Relaxed structures from a DFT study of one Ni atom on free-standing monolayer 1T-HfS2 with two S vacancies, one in each face and as close as they can be

They can include metastable forms and reference structures, such as a clean host or a free molecule. Learned potentials proposed many of the starting structures, and made any amorphous part.

A slab (Hf16NiS30, net moment 2 μB), relaxed in r2SCAN+rVV10:
47
Lattice="14.5334 0 0 -7.2667 12.5863 0 0 0 17" pbc="T T F"
S 0.874 2.627 6.95
S 4.578 2.648 7.027
S -0.921 5.766 7
S 2.765 5.778 6.981
S 9.974 5.763 7.018
S -2.737 8.913 7
S 0.93 8.932 7.015
S -4.559 12.037 6.95
S -0.884 12.099 6.981
S 8.202 2.623 7.099
S 11.838 2.588 7.077
S 6.368 5.799 7.099
S 4.569 9.013 7.14
S 8.156 8.965 7.078
S 2.818 12.044 7.139
Hf 2.676 1.55 8.339
Hf 0.937 4.749 8.408
Hf -0.911 7.869 8.404
Hf -2.689 11.03 8.408
Hf 6.342 1.583 8.504
Hf 9.992 1.574 8.53
Hf -0.852 1.702 8.528
Hf 4.538 4.708 8.504
Hf 8.173 4.724 8.55
Hf 11.79 4.749 8.45
Hf 2.7 7.819 8.461
Hf 10.003 7.843 8.45
Hf 6.355 7.874 8.53
Hf -6.221 11.004 8.529
Hf 0.851 11.022 8.461
Hf 4.345 10.905 8.762
Ni 0.937 0.546 9.922
S 4.476 0.517 9.863
S 8.168 0.516 9.942
S 11.935 0.524 9.913
S 2.682 3.625 9.863
S -0.856 3.682 9.925
S 10.022 3.686 9.944
S -2.708 6.832 9.894
S 0.888 6.805 9.872
S 4.526 6.823 9.942
S 8.199 6.843 9.944
S -4.509 10.011 9.926
S -0.934 9.96 9.872
S 6.417 10.082 9.913
S 6.347 3.669 9.964
S 2.608 9.902 10.05

A slab (Hf16NiS30), relaxed in r2SCAN+rVV10:
47
Lattice="14.5334 0 0 -7.2667 12.5863 0 0 0 17" pbc="T T F"
S 4.637 2.679 6.946
S 0.879 2.561 7.026
S 11.724 2.625 7.013
S -0.926 5.754 7.009
S 2.742 5.775 7.016
S 9.958 5.752 7.024
S 8.133 8.846 7.014
S -2.749 8.911 7.008
S 0.912 8.92 7.009
S -4.611 12.071 7.026
S -0.896 12.078 7.017
S 8.193 2.623 7.093
S 6.365 5.788 7.093
S 4.552 8.984 7.136
S 2.787 12.041 7.137
Hf 2.914 1.685 8.245
Hf -0.996 1.802 8.423
Hf 0.914 4.756 8.434
Hf -0.92 7.862 8.422
Hf -6.205 10.828 8.425
Hf -2.693 11.003 8.433
Hf 6.434 1.574 8.523
Hf 4.578 4.79 8.522
Hf 11.762 4.782 8.477
Hf 2.683 7.834 8.473
Hf 10.02 7.799 8.476
Hf 0.857 10.996 8.475
Hf 10.001 1.576 8.565
Hf 8.173 4.721 8.561
Hf 6.363 7.878 8.564
Hf 4.347 10.903 8.701
Ni 6.509 12.15 9.511
S 4.46 0.55 9.838
S 2.705 3.591 9.839
S -0.89 3.683 9.935
S -2.702 6.834 9.94
S 0.881 6.795 9.898
S -4.524 9.978 9.936
S -0.944 9.954 9.899
S 8.146 0.498 9.979
S 11.846 0.57 9.972
S 6.349 3.668 9.962
S 10.01 3.694 9.967
S 4.502 6.809 9.978
S 8.202 6.826 9.966
S 6.413 9.976 9.973
S 2.625 9.908 10.054

A slab (Hf16NiS30), relaxed in r2SCAN+rVV10:
47
Lattice="14.5334 0 0 -7.2667 12.5863 0 0 0 17" pbc="T T F"
S 4.687 2.708 6.94
S 8.209 2.644 7.145
S 11.747 2.623 7.066
S -0.925 5.756 7.09
S 2.737 5.771 7.079
S 6.392 5.79 7.145
S 9.979 5.764 7.127
S -2.746 8.911 7.09
S 0.922 8.926 7.055
S 8.143 8.865 7.066
S -0.903 12.075 7.079
S 0.85 2.469 7.173
S 4.591 8.967 7.152
S -4.705 12.092 7.172
S 2.792 12.083 7.153
Ni 6.421 12.101 7.153
Hf 2.99 1.728 8.266
Hf 13.4 1.656 8.484
Hf 0.911 4.725 8.507
Hf -0.903 7.872 8.477
Hf 2.731 7.884 8.514
Hf 8.132 10.781 8.483
Hf -2.721 11.016 8.507
Hf 0.924 11.013 8.514
Hf 6.437 1.576 8.558
Hf 9.932 1.568 8.621
Hf 8.179 4.725 8.624
Hf -2.749 4.776 8.588
Hf 4.581 4.79 8.558
Hf -4.508 7.821 8.588
Hf 6.321 7.821 8.62
Hf 4.586 11.041 8.655
S 4.466 0.557 9.882
S 2.713 3.593 9.882
S 0.905 6.798 9.931
S -0.929 9.975 9.931
S -0.901 3.643 9.963
S 6.339 3.662 10.01
S 9.997 3.681 10.029
S -2.701 6.834 10.038
S 8.184 6.821 10.029
S -4.565 9.989 9.962
S 2.701 9.953 9.989
S 8.152 0.496 10.058
S 11.818 0.553 10.06
S 4.503 6.815 10.058
S 6.386 9.962 10.059
